Relaxed surfaces of MnGa4 (Im-3m)

Miller indices refer to the conventional cell with roughly a = 5.5 Å. A slab's termination, or an adsorbate's site, needn't be the most stable one. Unless it was free, the lattice is the bulk crystal's, which may come from another functional.

A (110) slab with O added as an adsorbate (16 Ga, 4 Mn and 1 O atoms, net moment 0.2 μB), relaxed in RPBE with the first 12 atoms held:
21
Lattice="5.6646 0 0 0 8.0109 0 0 0 22.2909" pbc="T T F"
Ga 1.248 4.005 5.948
Ga 4.417 4.005 5.948
Mn 2.832 4.005 7.684
Ga 1.439 1.844 7.75
Ga 4.225 1.844 7.75
Ga 1.439 6.167 7.75
Ga 4.225 6.167 7.75
Mn 0 0 8.199
Ga 1.417 4.005 9.699
Ga 4.247 4.005 9.699
Ga 1.417 0 10.092
Ga 4.247 0 10.092
Mn 0 4.006 11.557
Ga 1.434 2.193 12.042
Ga 4.231 2.194 12.042
Ga 1.433 5.822 12.042
Ga 4.232 5.822 12.043
Mn 2.832 0.001 12.135
Ga 1.404 0.003 13.926
Ga 4.261 0.003 13.926
O 0 0.004 15.088

A (321) slab (56 Ga and 14 Mn atoms), relaxed in r2SCAN with the first 30 atoms held:
70
Lattice="9.6453 0 0 3.2151 12.0298 0 0 0 23.954" pbc="T T F"
Ga 2.411 5.156 10.117
Ga 7.234 5.156 10.117
Ga 4.019 11.171 10.117
Mn 6.43 11.171 10.117
Ga 8.842 11.171 10.117
Mn 11.253 11.171 10.117
Ga 0.804 3.007 10.861
Ga 5.626 3.007 10.861
Ga 2.411 9.022 10.861
Ga 7.234 9.022 10.861
Ga 4.019 0.859 11.605
Ga 8.842 0.859 11.605
Mn 3.215 6.874 11.605
Ga 5.626 6.874 11.605
Mn 8.038 6.874 11.605
Ga 10.449 6.874 11.605
Ga 4.019 4.726 12.349
Ga 8.842 4.726 12.349
Ga 5.626 10.741 12.349
Ga 10.449 10.741 12.349
Ga 2.411 2.578 13.093
Mn 4.823 2.578 13.093
Ga 7.234 2.578 13.093
Mn 9.645 2.578 13.093
Ga 4.019 8.593 13.093
Ga 8.842 8.593 13.093
Ga 0.804 0.43 13.837
Ga 5.626 0.43 13.837
Ga 2.411 6.445 13.837
Ga 7.234 6.445 13.837
Ga 6.873 7.746 6.862
Ga 11.696 7.746 6.862
Mn 4.447 7.918 7.04
Mn 9.27 7.918 7.04
Ga 3.106 10.209 7.707
Ga 7.928 10.209 7.707
Ga 5.415 5.666 7.829
Ga 10.237 5.666 7.829
Ga 4.772 0.956 8.228
Ga 9.594 0.956 8.228
Ga 3.806 3.498 8.328
Ga 8.629 3.498 8.328
Mn 1.402 3.451 8.566
Mn 6.224 3.451 8.566
Ga 5.568 9.499 8.563
Ga 10.39 9.499 8.563
Ga 2.373 1.28 9.253
Ga 7.196 1.28 9.253
Ga 3.833 7.308 9.317
Ga 8.655 7.308 9.317
Mn 4.757 10.288 14.603
Mn 9.58 10.288 14.603
Ga 7.184 10.36 14.568
Ga 12.007 10.36 14.568
Ga 5.63 4.36 14.723
Ga 10.453 4.36 14.723
Ga 3.935 1.985 15.337
Ga 8.758 1.985 15.337
Ga 5.736 8.21 15.369
Ga 10.558 8.21 15.369
Ga 2.502 0.059 15.858
Ga 7.325 0.059 15.858
Ga 3.338 8.518 16.138
Ga 8.161 8.518 16.138
Ga 3.13 4.074 16.208
Ga 7.952 4.074 16.208
Mn 1.956 6.185 16.185
Mn 6.778 6.185 16.185
Ga 4.421 6.207 16.68
Ga 9.244 6.207 16.68

A (210) slab (40 Ga and 10 Mn atoms), relaxed in r2SCAN:
50
Lattice="5.5687 0 0 0 12.452 0 0 0 26.732" pbc="T T F"
Ga 2.101 5.381 7.329
Mn 5.455 12.372 7.689
Ga 1.231 7.707 7.973
Ga 1.317 1.879 8.208
Ga 4.061 1.916 8.247
Ga 5.52 9.87 8.21
Ga 3.615 8.13 8.589
Mn 2.644 3.723 9.03
Ga 4.089 5.597 9.455
Ga 1.337 11.857 9.612
Ga 3.972 11.863 9.584
Ga 1.216 5.528 9.825
Mn 5.44 7.484 10.233
Ga 1.364 9.344 10.728
Ga 1.249 3.016 10.841
Ga 4.081 3.106 10.848
Ga 4.127 9.417 10.904
Mn 2.672 11.225 11.539
Ga 4.063 0.62 12.146
Ga 4.046 6.834 12.077
Ga 1.287 6.906 12.115
Ga 1.26 0.599 12.152
Mn 5.448 2.482 12.767
Ga 1.28 4.353 13.372
Ga 4.064 4.353 13.372
Ga 1.28 10.579 13.371
Ga 4.065 10.579 13.371
Mn 2.681 6.225 13.977
Ga 1.275 1.8 14.628
Ga 1.3 8.107 14.591
Ga 4.066 8.087 14.598
Ga 4.084 1.873 14.669
Mn 5.457 9.933 15.204
Ga 4.002 11.742 15.839
Ga 4.048 5.601 15.895
Ga 1.312 5.691 15.903
Ga 1.197 11.815 16.015
Mn 2.69 1.222 16.511
Ga 1.344 3.179 16.918
Ga 1.224 9.303 17.131
Ga 4.158 9.297 17.159
Ga 4.04 3.11 17.29
Mn 5.485 4.984 17.714
Ga 4.516 0.578 18.153
Ga 1.243 6.828 18.535
Ga 4.068 6.791 18.496
Ga 2.61 11.29 18.532
Ga 1.33 1.003 18.77
Mn 2.675 8.787 19.053
Ga 0.461 3.328 19.416

A (211) slab (40 Ga and 10 Mn atoms), relaxed in r2SCAN:
50
Lattice="7.8754 0 0 0 9.6453 0 0 0 25.6471" pbc="T T F"
Ga 3.781 3.576 7.773
Ga 3.781 8.398 7.773
Mn 3.782 1.167 8.158
Mn 3.782 5.99 8.158
Ga 1.338 4.71 8.491
Ga 6.224 4.711 8.487
Ga 1.338 9.532 8.491
Ga 6.224 9.534 8.487
Ga 1.832 2.307 9.301
Ga 5.728 2.309 9.304
Ga 1.832 7.13 9.301
Ga 5.728 7.132 9.304
Ga 3.779 0.728 10.547
Mn 7.717 3.321 10.462
Ga 3.779 5.551 10.547
Mn 7.717 8.143 10.462
Ga 7.717 0.915 10.587
Ga 7.717 5.737 10.587
Ga 1.819 4.004 11.67
Ga 5.742 4.004 11.673
Ga 1.819 8.826 11.67
Ga 5.742 8.826 11.673
Mn 3.779 0 12.824
Ga 3.778 2.411 12.824
Ga 7.718 2.411 12.824
Mn 3.779 4.823 12.824
Ga 3.778 7.234 12.824
Ga 7.718 7.234 12.824
Ga 1.819 0.819 13.977
Ga 5.742 0.819 13.974
Ga 1.819 5.642 13.977
Ga 5.742 5.642 13.974
Ga 7.717 3.908 15.06
Ga 3.779 4.094 15.1
Ga 7.717 8.731 15.06
Ga 3.779 8.917 15.1
Mn 7.717 1.502 15.185
Mn 7.717 6.325 15.185
Ga 1.832 2.516 16.346
Ga 5.728 2.514 16.343
Ga 1.832 7.338 16.346
Ga 5.728 7.336 16.343
Ga 1.338 0.113 17.156
Ga 6.224 0.112 17.16
Ga 1.338 4.936 17.156
Ga 6.224 4.934 17.16
Mn 3.782 3.655 17.489
Mn 3.782 8.478 17.489
Ga 3.781 1.247 17.874
Ga 3.781 6.07 17.874

A (310) slab (48 Ga and 12 Mn atoms), relaxed in r2SCAN:
60
Lattice="5.5687 0 0 0 17.6099 0 0 0 24.8459" pbc="T T F"
Mn 2.909 8.553 7.067
Ga 0.45 14.26 7.542
Ga 2.928 5.961 7.555
Ga 0.908 2.713 7.846
Ga 1.497 10.515 7.85
Ga 4.121 1.736 7.915
Ga 4.291 10.519 7.883
Mn 2.898 3.687 8.783
Ga 4.139 17.02 8.847
Ga 1.433 7.98 8.932
Mn 0.123 12.255 8.908
Ga 1.149 16.363 8.94
Ga 4.375 8.017 8.958
Ga 4.294 14.096 9.681
Ga 1.439 5.313 9.769
Ga 4.338 5.331 9.808
Ga 1.634 13.86 9.969
Ga 4.32 2.657 10.519
Ga 1.548 2.648 10.565
Ga 1.518 11.3 10.642
Ga 4.255 11.401 10.648
Mn 2.891 15.826 10.623
Mn 0.124 7.066 10.729
Ga 1.461 17.592 11.442
Ga 4.257 0.009 11.543
Ga 1.534 8.763 11.647
Ga 4.304 8.791 11.629
Mn 0.127 1.778 12.339
Ga 1.517 6.132 12.406
Ga 4.302 6.182 12.438
Ga 4.35 14.957 12.364
Mn 2.911 10.536 12.504
Ga 1.566 14.967 12.48
Ga 1.519 3.522 13.215
Ga 4.318 3.551 13.197
Ga 1.472 12.304 13.3
Ga 4.244 12.332 13.402
Mn 2.908 5.248 14.115
Ga 1.471 0.912 14.196
Ga 4.303 1.015 14.201
Mn 0.107 14.098 14.221
Ga 1.535 9.657 14.325
Ga 4.333 9.666 14.279
Ga 4.419 16.064 14.874
Ga 1.553 6.983 15.036
Ga 4.223 7.001 15.075
Ga 1.511 15.825 15.165
Mn 2.908 0.058 15.936
Ga 1.591 4.297 15.885
Ga 4.218 4.334 15.912
Ga 3.935 13.562 15.906
Ga 1.357 12.904 15.996
Mn 0.113 8.627 16.061
Ga 1.336 10.579 16.929
Ga 1.507 1.795 16.961
Ga 4.281 1.799 16.994
Ga 3.691 9.601 16.997
Ga 0.144 6.352 17.289
Ga 3.24 15.665 17.304
Mn 0.125 3.761 17.777

A (210) slab (40 Ga and 10 Mn atoms, net moment 5.1 μB), relaxed in r2SCAN with the first 21 atoms held:
50
Lattice="5.5687 0 0 0 12.452 0 0 0 27.9773" pbc="T T F"
Mn 2.784 1.245 11.498
Ga 1.392 3.113 12.121
Ga 4.177 3.113 12.121
Ga 1.392 9.339 12.121
Ga 4.177 9.339 12.121
Mn 0 4.981 12.743
Ga 1.392 0.623 13.366
Ga 4.177 0.623 13.366
Ga 1.392 6.849 13.366
Ga 4.177 6.849 13.366
Mn 2.784 8.716 13.989
Ga 1.392 4.358 14.611
Ga 4.177 4.358 14.611
Ga 1.392 10.584 14.611
Ga 4.177 10.584 14.611
Mn 0 0 15.234
Ga 1.392 1.868 15.856
Ga 4.177 1.868 15.856
Ga 1.392 8.094 15.856
Ga 4.177 8.094 15.856
Mn 2.784 3.736 16.479
Ga 1.213 6.809 7.285
Ga 4.355 6.809 7.285
Mn 0 2.473 7.722
Ga 1.444 4.331 8.313
Ga 4.124 4.331 8.313
Mn 2.784 6.289 8.962
Ga 1.419 1.838 9.594
Ga 4.15 1.838 9.594
Ga 1.431 8.229 9.557
Ga 4.138 8.229 9.557
Mn 0 9.983 10.312
Ga 1.383 5.618 10.834
Ga 4.186 5.618 10.834
Ga 1.409 11.857 10.791
Ga 4.159 11.857 10.791
Ga 1.397 11.769 17.112
Ga 4.172 11.769 17.112
Ga 1.401 5.555 17.236
Ga 4.168 5.555 17.236
Mn 0 7.469 17.696
Ga 1.314 3.051 18.333
Ga 4.255 3.051 18.333
Ga 1.427 9.236 18.493
Ga 4.142 9.236 18.493
Mn 2.784 11.2 19.003
Ga 1.368 0.779 19.451
Ga 4.201 0.779 19.451
Ga 1.201 10.862 20.689
Ga 4.367 10.862 20.689
